Relaxed structures from a DFT study of the reaction O-H* + SiMe2(NMe2)2 → O-SiMe(NMe2)2* + CH4 (first ligand exchange) on α-cristobalite SiO2(101) with 4.9 single silanols per nm²

They can include metastable forms and reference structures, such as a clean host or a free molecule. Learned potentials proposed many of the starting structures, and made any amorphous part.

A slab (C5H30N2O64Si33), relaxed in r2SCAN+rVV10 with the first 40 atoms held:
134
Lattice="12.8567 0 0 -2.0524 12.6918 0 0 0 27.5" pbc="T T F"
H 7.08 2.814 6
H 3.353 5.987 6
H -0.375 9.16 6
H 8.755 12.333 6
H 1.73 0.184 6.474
H 10.859 3.357 6.474
H 7.132 6.53 6.474
H 3.405 9.703 6.474
O 5.86 1.102 7.332
O 2.133 4.275 7.332
O 11.262 7.448 7.332
O 7.535 10.621 7.332
Si 6.589 2.542 7.355
Si 2.862 5.715 7.355
Si -0.866 8.888 7.355
Si 8.264 12.061 7.355
Si 2.254 0.294 7.843
O 9.266 0.518 7.774
Si 11.383 3.467 7.843
O 5.539 3.691 7.774
Si 7.656 6.64 7.843
O 1.812 6.864 7.774
Si 3.929 9.813 7.843
O 10.942 10.037 7.774
O 0 2.816 7.898
O 9.129 5.989 7.898
O 5.402 9.162 7.898
O 1.675 12.335 7.898
Si 5.232 0.017 8.345
O 2.383 1.84 8.29
Si 1.505 3.19 8.345
O 11.512 5.013 8.29
Si 10.634 6.363 8.345
O 7.785 8.186 8.29
Si 6.907 9.536 8.345
O 4.058 11.358 8.29
O 7.806 2.577 8.414
O 4.078 5.75 8.414
O 0.351 8.923 8.414
O 9.48 12.096 8.414
Si 9.107 1.721 8.85
O 10.408 2.677 8.863
Si 5.377 4.889 8.855
O 6.678 5.846 8.864
Si 1.65 8.068 8.861
O 2.957 9.017 8.863
Si 10.776 11.238 8.85
O -0.775 12.19 8.865
O 5.278 0.655 9.821
O 1.532 3.826 9.827
O 10.661 7.006 9.822
O 6.913 10.156 9.835
O 5.183 4.293 10.345
O 10.538 10.674 10.344
O 8.929 1.153 10.351
O 1.457 7.547 10.381
Si 4.586 0.387 11.247
O 0.06 2.169 11.236
O 9.158 5.367 11.219
O 1.762 11.656 11.196
Si 0.862 3.577 11.268
Si 9.971 6.768 11.254
O 5.467 8.533 11.322
Si 6.257 9.947 11.292
O 3.55 1.591 11.547
O -0.142 4.796 11.603
O 8.969 7.988 11.585
O 5.263 11.18 11.606
Si 9.394 1.391 11.883
Si 5.638 4.503 11.887
Si 1.908 7.742 11.93
Si 11.047 10.872 11.867
O -0.337 10.248 12.031
O 7.12 3.918 12.147
O 10.855 0.768 12.161
O 9.521 2.962 12.24
O 5.729 6.07 12.244
O 3.373 7.119 12.173
O -1.683 12.435 12.259
O 5.727 0.423 12.393
Si 12.408 1.128 12.378
O 2.016 3.563 12.404
Si 8.662 4.323 12.362
O 11.122 6.758 12.392
Si 4.928 7.461 12.42
O 2.011 9.294 12.379
O 7.433 9.972 12.405
Si 1.181 10.686 12.369
Si 3.337 2.68 12.727
Si -0.401 5.913 12.748
Si 8.747 9.095 12.748
O 8.322 0.644 12.831
O 4.599 3.689 12.83
O 10.019 10.09 12.844
Si 5.028 12.299 12.751
O 0.848 6.933 12.853
O -0.206 1.813 13.841
O 8.895 5.016 13.823
O 1.276 11.514 13.755
O 5.131 8.045 13.919
H 3.175 0.914 14.067
O 3.038 1.876 14.116
H 9.806 4.988 14.148
H 0.706 1.779 14.162
O -0.748 5.176 14.161
H 8.692 7.427 14.242
H 6.028 8.266 14.198
O 8.426 8.35 14.161
O 4.848 11.564 14.165
H -0.404 4.284 14.285
H 1.946 11.303 14.489
H 3.499 9.162 15.175
H 7.033 10.989 15.209
H 5.415 1.356 15.451
H 1.765 9.201 15.547
Si 4.35 11.773 15.709
H 7.147 1.397 15.772
C 2.753 9.547 15.87
N 2.78 11.015 15.887
C 6.213 0.896 16.04
C 6.898 10.779 16.269
H 7.227 9.749 16.451
H 0.785 11.233 16.503
N 5.507 10.945 16.647
H 7.56 11.445 16.84
C 1.783 11.561 16.809
H 1.8 12.65 16.792
H 2.953 9.127 16.863
H 6.021 1.111 17.094
H 1.944 11.224 17.841
C 5.256 10.655 18.042
H 5.525 9.618 18.28
H 4.199 10.786 18.281
H 5.833 11.309 18.712

A slab (C5H30N2O64Si33), relaxed in r2SCAN+rVV10 with the first 40 atoms held:
134
Lattice="12.8567 0 0 -2.0524 12.6918 0 0 0 27.5" pbc="T T F"
H 7.08 2.814 6
H 3.353 5.987 6
H -0.375 9.16 6
H 8.755 12.333 6
H 1.73 0.184 6.474
H 10.859 3.357 6.474
H 7.132 6.53 6.474
H 3.405 9.703 6.474
O 5.86 1.102 7.332
O 2.133 4.275 7.332
O 11.262 7.448 7.332
O 7.535 10.621 7.332
Si 6.589 2.542 7.355
Si 2.862 5.715 7.355
Si -0.866 8.888 7.355
Si 8.264 12.061 7.355
Si 2.254 0.294 7.843
O 9.266 0.518 7.774
Si 11.383 3.467 7.843
O 5.539 3.691 7.774
Si 7.656 6.64 7.843
O 1.812 6.864 7.774
Si 3.929 9.813 7.843
O 10.942 10.037 7.774
O 0 2.816 7.898
O 9.129 5.989 7.898
O 5.402 9.162 7.898
O 1.675 12.335 7.898
Si 5.232 0.017 8.345
O 2.383 1.84 8.29
Si 1.505 3.19 8.345
O 11.512 5.013 8.29
Si 10.634 6.363 8.345
O 7.785 8.186 8.29
Si 6.907 9.536 8.345
O 4.058 11.358 8.29
O 7.806 2.577 8.414
O 4.078 5.75 8.414
O 0.351 8.923 8.414
O 9.48 12.096 8.414
Si 9.108 1.72 8.852
O 10.408 2.678 8.863
Si 5.377 4.891 8.85
O 6.679 5.847 8.864
Si 1.65 8.064 8.852
O 2.952 9.021 8.864
Si 10.777 11.238 8.851
O -0.774 12.19 8.865
O 5.24 0.64 9.842
O 1.525 3.847 9.812
O 10.67 7.01 9.821
O 6.921 10.165 9.83
O 5.19 4.294 10.341
O 1.46 7.48 10.346
O 10.551 10.67 10.345
O 8.938 1.155 10.353
O 0.126 2.132 11.225
Si 0.86 3.576 11.247
O 9.202 5.344 11.211
Si 4.607 0.395 11.308
Si 9.991 6.757 11.255
O 5.461 8.543 11.29
Si 6.268 9.949 11.288
O 1.747 11.682 11.272
O -0.19 4.752 11.592
O 8.977 7.962 11.594
O 5.284 11.178 11.624
O 3.601 1.61 11.684
Si 9.421 1.372 11.884
Si 5.684 4.53 11.865
Si 1.937 7.675 11.881
Si 11.062 10.846 11.87
O -0.329 10.198 12.04
O 10.895 0.76 12.13
O 7.152 3.909 12.115
O 3.407 7.058 12.124
O 5.806 6.099 12.198
O 9.549 2.942 12.254
O 2.041 9.236 12.276
O -1.653 12.405 12.279
O 5.762 0.387 12.442
Si 12.446 1.107 12.37
O 2.032 3.636 12.355
Si 8.694 4.305 12.353
O 11.145 6.757 12.392
Si 4.95 7.458 12.383
O 7.445 9.943 12.398
Si 1.2 10.612 12.359
Si -0.395 5.884 12.734
O 8.368 0.617 12.837
Si 3.35 2.796 12.759
O 4.638 3.766 12.84
O 0.882 6.872 12.816
Si 8.757 9.073 12.755
O 10.032 10.068 12.846
Si 5.073 12.268 12.812
O -0.173 1.809 13.826
O 8.901 5.012 13.812
O 1.379 11.297 13.806
O 5.121 8.034 13.886
H 0.741 1.797 14.145
O 2.924 2.21 14.221
H 9.801 4.971 14.164
O -0.722 5.166 14.162
H 8.666 7.397 14.233
H 6 8.319 14.165
O 8.455 8.336 14.173
H -0.388 4.271 14.287
O 4.999 11.572 14.255
H 3.553 1.667 14.704
H 4.169 11.363 14.733
H 4.937 0.572 14.839
H 2.199 7.56 14.879
H 3.249 8.945 15.179
H -0.184 7.701 15.417
Si 1.269 10.9 15.404
H -1.149 11.426 15.496
C 2.399 8.386 15.568
N 1.229 9.235 15.715
H 1.881 0.132 15.898
C 5.019 0.304 15.896
N 2.759 11.558 16.048
C -0.256 11.743 16.041
C 0.047 8.502 16.128
H 6.035 0.569 16.198
H -0.821 9.158 16.191
H 4.325 0.902 16.508
H 2.691 7.944 16.531
H 0.196 8.037 17.111
H -0.425 11.56 17.104
C 3.175 11.123 17.381
H 2.974 10.062 17.512
H 4.249 11.29 17.505
H 2.654 11.673 18.177
